Relaxed point defects in NaInGeSe4 (P1)

Each is one defect in a periodic cell, named by the atoms that it adds and removes. Nearby atoms may have rearranged, and its site needn't be the most stable one. Unless it was free, the lattice is the bulk crystal's, which may come from another functional.

Ge in place of one In atom (Ge10In8Na9Se36, charge -1), loosely relaxed in r2SCAN+rVV10:
63
Lattice="11.1883 6.4964 0.1856 -11.2127 6.6298 -0.0171 -5.4898 3.4822 12.3752" pbc="T T T"
In 1.291 12.253 0.188
Ge -2.274 5.924 0.376
Se 0.438 5.69 0.458
Se -7.332 6.01 0.524
Se 7.698 5.977 0.612
Na 1.629 3.376 1.434
Na 5.067 10.033 1.462
Na -2.425 10.064 1.477
Se -3.519 4.398 2.145
Se 4.223 4.551 2.221
Se 0.263 11.126 2.28
Ge 0.326 6.445 2.677
Ge -7.292 6.565 2.836
Ge 7.683 6.584 2.913
Se -1.564 1.483 3.003
Se 2.159 7.968 3.047
Se -1.675 7.76 3.15
Se -5.332 7.913 3.085
Se -9.139 8.003 3.393
Se 5.805 8 3.425
Ge -3.586 6.275 3.526
Ge 3.948 6.45 3.591
Ge 0.136 13.01 3.687
Se 0.307 4.607 4.139
Se -7.308 4.672 4.21
Se -3.547 11.289 4.234
Se -3.545 5.66 5.788
Se 3.931 5.685 5.801
Se 0.162 12.219 5.889
In 1.345 5.873 6.194
In -6.112 5.888 6.251
In -2.401 12.448 6.312
Se 0.259 8.194 6.395
Se -7.159 8.202 6.553
Se 7.864 8.182 6.553
Na -9.898 7.95 7.276
Na -2.416 7.869 7.381
Na 5.141 7.852 7.359
Se -10.081 11.034 8.341
Se -6.326 4.392 8.421
Se -2.603 10.969 8.481
In -14.05 8.63 8.831
In 0.872 8.576 8.844
In -6.698 8.625 9.047
Se -2.461 4.58 9.098
Se -6.235 11.208 9.061
Se 1.284 11.156 9.181
Se 3.224 7.744 9.473
Se -11.707 7.767 9.517
Se -4.313 7.705 9.563
Ge -4.583 5.37 9.711
Ge -8.355 12.038 9.678
Ge -0.845 11.925 9.781
Se -0.89 7.668 10.495
Se -4.632 14.169 10.617
Se -8.378 7.907 10.841
Na -7.942 5.085 11.082
Na -4.218 11.335 11.124
Na -11.629 11.486 11.058
Se -8.97 11.708 11.898
Se -5.181 4.977 11.989
Se -1.468 11.509 12.045
In -0.359 9.182 12.459

In in place of one Se atom (Ge9In10Na9Se35, charge +1), relaxed in r2SCAN+rVV10:
63
Lattice="11.1883 6.4964 0.1856 -11.2127 6.6298 -0.0171 -5.4898 3.4822 12.3752" pbc="T T T"
In -9.957 6.001 0.121
In 5.278 5.614 0.209
Se 0.199 5.653 0.527
Se -7.379 6.473 0.47
Se 7.805 5.751 0.769
Na -6.334 3.807 1.252
Na -2.242 9.964 1.903
Se -3.529 4.464 1.99
Se 4.055 4.41 2.206
Se 0.273 11.493 2.463
Ge -7.123 7.154 2.741
Ge 0.372 6.174 2.811
Ge 7.674 6.522 3.033
Se -4.917 8.108 2.958
Se 2.125 7.749 3.12
Se -1.768 1.591 3.184
Se 5.72 7.906 3.33
Ge -3.524 6.264 3.488
Se -1.467 7.536 3.499
Ge 3.971 6.303 3.626
Ge -11.092 6.856 3.764
Se -7.435 5.098 3.916
In -9.013 8.618 3.94
Se 0.503 4.283 4.331
Se -3.619 11.257 4.395
Se -3.702 5.495 5.686
Se 4.074 5.582 5.852
In -6.245 5.928 6.061
Se 0.054 12.278 6.05
Se -7.331 8.322 6.259
In 1.536 5.768 6.362
Se 0.428 8.066 6.472
In -2.497 12.414 6.482
Se 7.713 8.116 6.702
Na -2.354 7.727 7.042
Na 4.94 8.017 7.321
Na -9.887 7.69 7.694
Se -6.513 4.482 8.253
Se -9.915 10.913 8.485
Se -2.647 10.86 8.616
In -6.639 8.737 8.792
In 0.849 8.51 8.937
Se -2.56 4.515 9.059
Se -4.307 7.67 9.188
Se -6.078 11.234 9.151
In -3.021 15.04 9.159
Se 1.207 11.08 9.26
Ge -4.698 5.344 9.528
Se 3.203 7.707 9.644
Se -11.879 7.696 9.746
Ge -8.212 11.996 9.779
Ge -0.918 11.838 9.911
Se -8.322 7.674 10.382
Se -0.864 7.584 10.629
Na -11.481 11.442 10.892
Se -4.731 14.232 10.897
Na 3.159 11.354 11.322
Na -4.18 11.423 11.374
Se -5.29 5.159 11.844
Se -8.771 11.606 12.062
Na -3.304 7.207 12.159
Se -1.393 11.395 12.203
In -7.899 9.183 12.397

In in place of one Se atom (Ge9In10Na9Se35, charge +3), loosely relaxed in r2SCAN+rVV10:
63
Lattice="11.1883 6.4964 0.1856 -11.2127 6.6298 -0.0171 -5.4898 3.4822 12.3752" pbc="T T T"
In 1.435 12.229 0.252
Na -2.223 2.157 0.404
Se -7.148 5.953 0.419
Se 0.25 5.96 0.444
Se 7.739 6.025 0.738
Na -1.966 10.193 0.812
Na 1.529 3.595 1.531
Na 5.042 9.92 1.728
Se -3.477 4.71 1.979
Se 4.216 4.453 2.059
Se 0.431 11.082 2.345
Ge -7.32 6.541 2.683
Ge 0.211 6.646 2.717
Se 2.215 7.925 3.021
Ge 7.668 6.354 3.089
Se -1.661 8.132 3.098
Se -1.607 1.339 3.206
Se -9.106 8.01 3.342
Se -5.41 7.935 3.394
Ge 3.897 6.26 3.502
Ge -3.363 6.494 3.484
Se 5.785 7.787 3.637
Ge 0.223 12.95 3.74
Se -7.292 4.627 4.051
Se -0.008 4.753 4.076
Se -3.471 11.07 4.393
In -5.847 6.22 5.517
Se 3.683 5.251 5.598
Se -3.362 5.652 5.704
Se 0.307 12.227 5.956
In 1.232 5.973 6.068
Se 0.295 8.345 6.31
In -2.264 12.301 6.365
Se -3.221 14.668 6.607
Na -10.548 8.462 6.769
Na 5.222 7.315 6.855
Se -7.623 7.278 7.024
Na -2.249 7.731 7.557
Se -10.203 11.125 8.256
Se -2.292 10.872 8.567
In 0.96 8.455 8.748
Se -2.865 4.494 8.925
Se -6.192 11.177 8.874
In -7.419 5.479 9.028
In -6.497 8.67 8.963
In -2.94 14.967 9.104
Se 3.353 7.647 9.251
Se -11.627 7.853 9.48
Ge -8.339 11.982 9.462
Se -4.234 7.718 9.674
Se 1.462 10.879 9.754
Ge -4.814 5.409 9.865
Ge -0.702 12.036 9.882
Se -0.765 7.638 10.452
Se -8.314 7.632 10.56
Se -4.719 14.147 10.746
Na -11.797 11.442 10.825
Na -4.069 11.357 10.978
Se -8.955 11.623 11.749
Se -1.383 11.546 12.098
Se -4.971 5.004 12.19
In -0.271 9.194 12.411
In -7.799 9.411 12.398

In in place of one Se atom (Ge9In10Na9Se35, charge -1), loosely relaxed in r2SCAN+rVV10:
63
Lattice="11.1883 6.4964 0.1856 -11.2127 6.6298 -0.0171 -5.4898 3.4822 12.3752" pbc="T T T"
In -2.409 5.763 0.067
In 1.363 12.13 0.271
Se 0.164 6.141 0.476
Se 7.578 5.8 0.639
Se -7.317 6.09 0.56
Na 1.311 3.621 1.081
Na -6.036 3.691 1.456
Na -2.478 10.007 1.522
Se 3.929 4.509 2.16
Se -3.261 4.594 2.188
Se 0.139 11.118 2.26
Ge 0.213 6.704 2.789
Se -1.717 1.426 2.934
Ge 7.637 6.483 2.932
Ge -7.334 6.934 2.885
Se -5.097 8.052 2.916
Se 2.164 8.054 3.079
Ge -10.854 6.727 3.347
Se 5.723 7.886 3.403
Se -1.61 8.076 3.421
Ge -3.455 6.516 3.546
Ge 3.838 6.413 3.578
Se 0.235 4.717 4.05
Se -7.204 4.788 4.058
In -8.906 8.894 4.325
Se -3.61 11.224 4.302
Se 3.873 5.582 5.773
Se -3.42 5.71 5.756
Se 0.219 12.285 5.788
In -5.993 5.716 6.129
In 1.307 5.802 6.232
In -2.291 12.456 6.231
Se -7.042 8.067 6.467
Se 0.318 8.147 6.47
Se 7.816 8.129 6.518
Na 5.101 7.799 7.336
Na -2.399 7.938 7.397
Na -9.705 7.498 7.559
Se -10.069 10.896 8.349
Se -6.311 4.364 8.369
Se -2.568 10.961 8.451
In -14.057 8.581 8.775
In -6.557 8.508 8.948
In 0.889 8.491 8.924
Se -2.44 4.538 9.007
Se -6.211 11.088 9.064
Se 1.298 11.059 9.259
Se 3.227 7.592 9.538
Se -11.739 7.719 9.538
Se -4.236 7.636 9.616
Ge -4.551 5.283 9.686
Ge -8.339 11.893 9.652
Ge -0.841 11.876 9.802
Se -8.343 7.604 10.542
Se -0.887 7.569 10.535
Se -4.675 14.242 10.566
Na -11.689 11.373 11.036
Na -4.14 11.513 11.026
Na 3.284 11.309 11.349
Se -8.975 11.549 11.926
Se -5.16 4.875 11.952
Se -1.443 11.528 12.089
In -0.451 9.152 12.474

In in place of one Se atom (Ge9In10Na9Se35, charge -3), relaxed in r2SCAN+rVV10:
63
Lattice="11.1883 6.4964 0.1856 -11.2127 6.6298 -0.0171 -5.4898 3.4822 12.3752" pbc="T T T"
In -2.14 5.612 0.06
In -9.798 5.86 0.055
In 5.019 5.824 0.164
Se 0.45 5.867 0.531
Se -7.33 6.233 0.639
Se 7.588 5.755 0.656
Na -5.776 3.871 1.231
Na 1.406 3.344 1.613
Na -2.654 9.906 1.698
Se -3.036 4.515 2.23
Se 0.137 11.164 2.188
Se 4.012 4.743 2.296
Ge 0.451 6.611 2.811
Se -4.765 7.947 2.827
Ge 7.545 6.487 2.95
Se -1.709 1.342 3.079
Se 2.21 8.189 3.135
Ge -7.153 6.651 3.162
Se -1.395 7.96 3.352
Se 5.829 8.094 3.375
Ge -3.208 6.404 3.618
Ge 3.94 6.67 3.675
Se -9.571 8.068 3.728
Ge -0.023 12.914 3.764
Se -6.972 4.36 4.011
Se 0.466 4.711 4.193
Se -3.79 11.236 4.372
In -6.755 8.826 5.246
Se -3.278 5.586 5.791
Se 3.98 5.968 5.919
Se -0.052 11.934 5.893
In -6 5.982 6.043
In 1.393 5.921 6.323
In -2.561 12.395 6.383
Se 0.218 8.167 6.591
Se 7.798 8.166 6.6
Na -10.2 8.051 6.699
Na -2.416 7.654 7.631
Na 5.11 8.074 7.613
Se -6.31 4.362 8.31
In -7.351 8.276 8.372
Se -10.119 11.017 8.417
Se -2.604 10.931 8.582
In -14.013 8.694 8.853
Se -6.248 10.9 9.037
In 0.81 8.455 9.051
Se -2.478 4.65 9.159
Se 1.284 11.027 9.235
Se -4.727 7.741 9.316
Se -11.625 7.771 9.295
Ge -4.676 5.426 9.628
Se 3.158 7.576 9.686
Ge -8.248 11.83 9.702
Ge -0.805 11.949 9.772
Se -1.053 7.666 10.666
Se -4.579 14.243 10.654
Se -8.451 7.446 10.755
Na -4.206 11.403 11.043
Na -11.6 11.484 11.149
Na 3.329 11.195 11.242
Se -5.186 5.042 11.953
Se -8.804 11.418 11.985
Se -1.401 11.702 12.078

In in place of one Se atom (Ge9In10Na9Se35, charge +2, atomic moments summing to 0.6 μB), relaxed in r2SCAN+rVV10:
63
Lattice="11.1883 6.4964 0.1856 -11.2127 6.6298 -0.0171 -5.4898 3.4822 12.3752" pbc="T T T"
In -9.985 6.037 0.051
In 5.278 5.571 0.2
Se -7.394 6.453 0.46
Se 0.167 5.659 0.555
Se 7.815 5.7 0.743
Na 4.857 10.259 1.341
Na -2.186 9.93 1.887
Se -3.573 4.466 1.98
Se 4.053 4.347 2.234
Se 0.358 11.54 2.468
Ge -7.13 7.008 2.739
Ge 0.344 6.164 2.837
Ge 7.689 6.497 2.99
Se -4.997 8.075 3.006
Se -1.775 1.631 3.121
Se 2.125 7.713 3.124
Se 5.72 7.854 3.303
Ge -3.562 6.234 3.511
Se -1.506 7.52 3.54
Ge 3.963 6.258 3.642
Ge -11.116 6.904 3.701
Se -7.428 5.007 3.939
In -8.937 8.75 3.932
Se 0.474 4.284 4.381
Se -3.503 11.254 4.378
Se -3.744 5.423 5.687
Se 4.089 5.542 5.865
Se 0.134 12.432 6.022
In -6.266 5.931 6.095
Se -7.344 8.324 6.259
In 1.554 5.783 6.388
Se 0.452 8.083 6.458
In -2.46 12.457 6.481
Se 7.728 8.143 6.677
Na -2.296 7.568 7.078
Na 4.953 7.987 7.345
Na -9.893 7.794 7.778
Se -6.517 4.474 8.271
Se -9.923 10.94 8.512
Se -2.62 10.881 8.575
In -6.634 8.769 8.799
In 0.852 8.545 8.927
Se -2.563 4.53 9.085
Se -6.086 11.264 9.148
In -3.021 15.057 9.144
Se -4.307 7.686 9.159
Se 1.203 11.119 9.226
Ge -4.706 5.368 9.528
Se 3.191 7.725 9.663
Se -11.907 7.699 9.805
Ge -8.217 12.015 9.805
Ge -0.921 11.838 9.918
Se -8.304 7.671 10.38
Se -0.882 7.592 10.595
Na -11.48 11.474 10.917
Se -4.752 14.241 10.866
Na 3.152 11.335 11.302
Na -4.2 11.423 11.377
Se -5.3 5.2 11.848
Na -3.318 7.26 12.15
Se -8.776 11.616 12.089
Se -1.409 11.346 12.202
In -7.922 9.186 12.395

In in place of one Na atom (Ge9In10Na8Se36, charge +2), loosely relaxed in r2SCAN+rVV10:
63
Lattice="11.1883 6.4964 0.1856 -11.2127 6.6298 -0.0171 -5.4898 3.4822 12.3752" pbc="T T T"
In -2.437 5.791 0.214
Se 7.649 5.877 0.617
Se 0.134 5.989 0.632
Se -7.172 6.094 0.558
Na 1.382 3.551 1.473
Na -2.272 10.085 1.493
Na 5.104 10.101 1.641
Se 4.055 4.583 2.132
Se 0.394 11.162 2.166
Se -3.469 4.666 2.291
Ge 7.637 6.529 2.893
Ge 0.159 6.588 2.927
Ge -7.273 6.655 2.861
Se -1.607 1.457 2.96
Se 2.129 7.969 3.11
Se -5.418 8.113 3.282
Se 5.76 7.931 3.434
Se -9.182 8.061 3.378
Se -1.699 8.04 3.492
Ge 0.154 13.048 3.526
Ge 3.884 6.398 3.616
Ge -3.608 6.557 3.659
Se -7.375 4.702 4.171
Se -3.558 11.232 4.208
Se 0.157 4.665 4.257
Se 0.034 11.931 5.673
Se 3.962 5.52 5.786
Se -3.592 5.776 5.866
In -6.136 5.711 6.244
In 1.413 5.782 6.285
In -2.54 12.439 6.293
Se 7.804 8.194 6.417
Se 0.529 8.2 6.457
Se -7.657 7.905 6.658
In -9.837 6.72 7.347
Na -2.228 7.929 7.346
Na 5.099 7.734 7.365
Se -6.274 4.297 8.444
Se -2.542 10.93 8.445
Se -10.064 11.063 8.514
In -13.969 8.783 8.616
In 1.028 8.417 8.915
Se -2.332 4.67 9.051
Se -11.545 7.719 9.149
In -6.774 8.522 9.081
Se -6.217 11.061 9.109
Se 1.375 11.116 9.264
Se -4.349 7.713 9.401
Ge -4.505 5.373 9.636
Se 3.361 7.663 9.703
Ge -0.836 11.893 9.773
Ge -8.281 11.962 9.781
Se -0.925 7.803 10.454
Se -4.302 14.164 10.524
Se -8.439 7.6 10.755
Na -4.153 11.32 11.125
Na -7.752 4.884 11.227
Na -11.641 11.678 11.182
Se -4.997 5.008 11.936
Se -1.422 11.66 12.046
Se -8.893 11.622 12.06
In -15.188 9.275 12.279
In -0.406 9.267 12.468

In in place of one Ge atom (Ge8In10Na9Se36, charge -3), loosely relaxed in r2SCAN+rVV10:
63
Lattice="11.1883 6.4964 0.1856 -11.2127 6.6298 -0.0171 -5.4898 3.4822 12.3752" pbc="T T T"
In -2.301 5.744 0.214
In 5.121 5.715 0.153
Se -7.303 5.948 0.467
Se 7.692 5.817 0.605
Se 0.121 6.196 0.832
Na 1.324 3.752 1.616
Na -2.406 9.976 1.578
Na 4.79 9.98 1.786
Se 0.29 10.898 1.988
Se -3.645 4.625 2.104
Se 4.147 4.611 2.263
Ge -7.392 6.7 2.75
Se -1.586 1.56 2.791
Ge 7.798 6.593 2.87
Se 2.583 8.195 2.913
Se -5.476 8.034 3.066
Se -9.135 8.164 3.222
Ge 0.185 6.775 3.349
Se 5.971 7.961 3.427
Ge -3.801 6.438 3.584
Ge 4.037 6.571 3.605
In 0.14 12.884 3.599
Se -2.131 8.039 3.665
Se -7.5 4.786 4.132
Se -3.424 11.29 4.191
Se 0.185 4.375 4.458
Se -3.834 5.466 5.722
Se 4.046 5.755 5.833
Se 0.235 12.175 6.03
In 1.462 5.693 6.241
In -6.342 5.901 6.2
In -2.297 12.4 6.301
Se 0.432 8.066 6.475
Se 7.878 8.105 6.508
Se -7.233 8.276 6.504
Na -10.109 8.301 6.726
Na -2.455 7.843 6.768
Na 5.196 7.854 7.556
Se -6.342 4.396 8.403
Se -2.566 10.94 8.501
Se -9.979 10.966 8.485
In -13.872 8.605 8.73
Se -2.356 4.568 8.96
In 0.842 8.427 8.955
In -6.606 8.529 8.957
Se -6.138 11.1 9.244
Se -11.538 7.702 9.343
Se -4.18 7.669 9.306
Se 1.363 10.976 9.259
Ge -4.489 5.348 9.573
Se 3.212 7.612 9.666
Ge -0.75 11.864 9.738
Ge -8.261 11.908 9.817
Se -4.534 14.222 10.444
Se -0.923 7.601 10.622
Se -8.262 7.619 10.662
Na -11.671 11.442 11.1
Na -7.797 4.848 11.155
Na -4.151 11.462 11.326
Se -4.994 5.05 11.886
Se -1.366 11.567 12.023
Se -8.959 11.532 12.054
In -4.159 15.729 12.467

In in place of one Ge atom (Ge8In10Na9Se36, charge -1), relaxed in r2SCAN+rVV10:
63
Lattice="11.1883 6.4964 0.1856 -11.2127 6.6298 -0.0171 -5.4898 3.4822 12.3752" pbc="T T T"
In -2.371 5.74 0.078
In 5.074 5.713 0.124
Se -7.251 5.963 0.363
Se 7.637 5.886 0.636
Se 0.213 5.959 0.558
Na 1.4 3.484 1.427
Na -2.407 10.058 1.529
Na 5.089 10.103 1.632
Se 4.045 4.589 2.218
Se -3.384 4.654 2.184
Se 0.267 11.185 2.234
Ge 0.237 6.608 2.847
Ge 7.627 6.522 2.93
In -7.267 6.639 2.861
Se -1.669 1.454 2.991
Se -5.145 8.16 3.038
Se 2.155 8.025 3.102
Se -1.59 8.03 3.397
Se -9.335 8.129 3.414
Se 5.781 7.962 3.452
Ge 3.898 6.464 3.632
Ge -3.512 6.564 3.576
Ge 0.093 13.051 3.668
Se 0.243 4.696 4.182
Se -7.276 4.524 4.304
Se -3.609 11.253 4.273
Se -3.467 5.72 5.767
Se 3.929 5.677 5.836
Se 0.105 12.161 5.841
In -6.053 5.78 6.189
In 1.357 5.848 6.273
In -2.43 12.429 6.322
Se -7.069 8.142 6.398
Se 0.328 8.175 6.499
Se 7.791 8.144 6.551
Na -9.827 7.879 7.139
Na -2.388 7.899 7.389
Na 5.072 7.92 7.396
Se -6.288 4.394 8.421
Se -10.043 10.961 8.404
Se -2.587 10.925 8.494
In -14.055 8.603 8.813
In -6.594 8.519 8.86
Se -2.43 4.558 9.041
In 0.88 8.503 8.957
Se -6.175 11.105 9.094
Se 1.306 11.076 9.19
Se -11.689 7.722 9.377
Se 3.221 7.634 9.604
Se -4.254 7.693 9.587
Ge -4.534 5.351 9.697
Ge -8.284 11.922 9.7
Ge -0.814 11.896 9.759
Se -8.364 7.662 10.517
Se -0.896 7.606 10.581
Se -4.655 14.196 10.595
Na -7.871 4.878 11.059
Na -11.625 11.435 11.058
Na -4.146 11.421 11.126
Se -5.135 4.968 11.968
Se -8.889 11.569 11.979
Se -1.405 11.565 12.055
In -4.085 15.742 12.542

Ge in place of one In atom (Ge25In23Na24Se96, charge +1), relaxed in r2SCAN+rVV10:
168
Lattice="-5.6986 -9.9787 -12.5608 -12.9568 3.5267 12.3076 -9.4685 9.7329 -12.3418" pbc="T T T"
Ge -14.988 -0.309 -21.374
Se -14.905 -1.074 -19.158
Se -18.435 1.406 -18.338
Na -21.286 1.133 -17.715
Na -10.021 -5.552 -17.61
Na -13.764 1.2 -17.63
Se -10.271 -2.475 -16.529
Se -14.017 4.16 -16.47
Ge -17.926 1.711 -16.07
In -10.563 1.686 -16.035
Se -13.865 -2.203 -15.905
Se -17.603 4.085 -15.876
Se -15.761 0.937 -15.438
Ge -15.991 -1.469 -15.273
Ge -12.239 5.093 -15.176
Se -19.629 0.911 -14.656
Se -8.554 -5.802 -14.47
Se -12.397 0.817 -14.44
Na -11.826 -1.961 -13.869
Na -15.561 4.598 -13.814
Se -16.58 -1.783 -12.99
Se -20.3 4.707 -13.028
Se -9.1 -1.896 -12.948
Se -12.844 4.717 -12.893
In -19.237 2.387 -12.558
In -8.079 -4.252 -12.525
In -11.849 2.35 -12.482
Se -12.978 -3.951 -12.08
Se -24.22 2.622 -12.075
Se -9.279 2.543 -11.952
Se -16.685 2.591 -12.04
Na -11.762 -6.421 -11.198
Na -23.065 0.167 -11.171
Na -19.196 6.758 -11.189
Na -8.008 0.111 -11.113
Na -15.512 0.158 -11.081
Na -11.766 6.712 -11.067
Se -20.334 1.22 -10.538
Se -9.102 -5.381 -10.433
Se -12.85 1.208 -10.389
Se -16.565 7.814 -10.28
Se -9.156 7.785 -10.21
Ge -12.967 -3.347 -9.783
Ge -24.198 3.266 -9.792
Ge -5.491 -3.396 -9.714
Ge -16.715 3.219 -9.738
Ge -9.261 3.179 -9.66
Se -18.503 -1.908 -9.601
Se -22.247 4.668 -9.589
Se -7.31 -8.48 -9.473
Se -11.029 -1.934 -9.539
Se -14.79 4.639 -9.491
Ge -12.993 9.802 -9.544
Se -7.322 4.593 -9.425
Se -18.617 4.626 -9.275
Se -26.058 4.721 -9.278
Se -7.383 -1.98 -9.191
Se -14.849 -1.944 -9.23
Ge -16.738 -3.464 -9.068
Ge -20.493 3.092 -9.095
Se -11.142 4.603 -9.139
Ge -9.268 -3.501 -9.034
Ge -13.024 3.077 -8.974
Se -12.969 -5.276 -8.463
Se -5.485 -5.307 -8.369
Se -16.737 1.301 -8.406
Se -24.217 1.354 -8.45
Se -9.255 1.282 -8.295
Se -20.429 7.884 -8.338
Se -12.998 7.89 -8.189
Se -16.705 -4.268 -6.876
Se -20.461 2.269 -6.907
Se -9.238 -4.28 -6.829
Se -13.01 2.258 -6.786
Se -5.537 2.268 -6.68
Se -16.728 8.872 -6.677
In -11.81 -4.094 -6.409
In -23.02 2.522 -6.4
In -4.338 -4.1 -6.312
In -15.574 2.466 -6.324
Se -12.792 -1.755 -6.155
Se -20.27 -1.726 -6.227
In -8.099 2.497 -6.243
Se -23.988 4.881 -6.204
In -11.764 8.992 -6.161
In -19.306 9.053 -6.246
Se -5.329 -1.758 -6.09
Se -16.608 4.792 -6.109
Se -9.099 4.841 -6.041
Na -8.144 -1.862 -5.499
Na -15.51 -2.081 -5.268
Na -19.308 4.436 -5.213
Na -11.783 4.37 -5.137
Se -12.041 -5.635 -4.267
Se -15.74 0.957 -4.165
Se -8.307 1.014 -4.061
Se -19.486 7.561 -4.081
Se -12.038 7.548 -3.992
In -19.72 -1.375 -3.771
In -12.205 -1.458 -3.697
Se -15.593 -5.396 -3.564
In -4.837 -1.458 -3.614
Se -19.351 1.217 -3.567
In -16.055 5.125 -3.647
In -8.557 5.172 -3.579
In -19.754 11.733 -3.553
Se -11.847 1.131 -3.45
Se -23.094 7.791 -3.489
Se -4.423 1.125 -3.378
Se -15.617 7.703 -3.403
Se -9.841 -2.416 -3.14
Se -17.388 -2.244 -3.057
Ge -10.276 -4.722 -2.983
Ge -17.706 -4.581 -2.955
Se -21.193 4.345 -3.008
Se -13.708 4.256 -2.977
Se -2.483 -2.303 -2.932
Ge -13.985 1.915 -2.865
Ge -21.465 2.002 -2.924
Se -6.234 4.287 -2.865
Se -17.402 10.855 -2.881
Ge -6.529 1.944 -2.764
Ge -17.727 8.517 -2.787
Se -13.973 -2.36 -2.07
Se -6.591 -2.356 -1.967
Se -17.821 4.238 -2.008
Se -10.359 4.295 -1.97
Se -21.541 10.825 -1.948
Na -13.6 -5.146 -1.507
Na -17.32 1.452 -1.529
Na -21.057 8.028 -1.454
Na -2.379 1.397 -1.357
Na -9.861 1.519 -1.396
Na -13.623 8.013 -1.362
Se -18.314 -4.945 -0.671
Se -14.594 1.556 -0.583
Se -7.126 1.558 -0.481
Se -18.334 8.15 -0.508
In -13.536 -0.778 -0.134
In -17.311 5.795 -0.073
In -6.089 -0.792 -0.035
In -9.849 5.821 -0.01
In -21.091 12.404 -0.018
Se -18.47 -0.488 0.303
Se -10.972 -0.512 0.379
Se -14.741 6.026 0.433
Se -3.524 -0.542 0.504
Na -17.214 -2.926 1.132
Na -13.511 3.566 1.255
Se -14.562 -1.898 1.959
Se -18.33 4.679 2.028
Se -10.865 4.658 2.059
Ge -10.971 0.077 2.683
Ge -14.734 6.642 2.728
Se -16.511 1.545 2.833
Se -9.046 1.506 2.938
Se -12.854 1.498 3.197
Se -5.398 1.486 3.345
Se -16.611 8.07 3.256
Ge -14.746 -0.016 3.361
Ge -18.509 6.565 3.421
Ge -7.289 -0.05 3.476
Se -14.724 4.726 4.063
Se -14.728 -0.802 5.563
In -13.576 5.909 6.132
Se -10.809 1.67 6.321
Na -13.542 1.384 7.174
Se -13.766 4.438 8.314
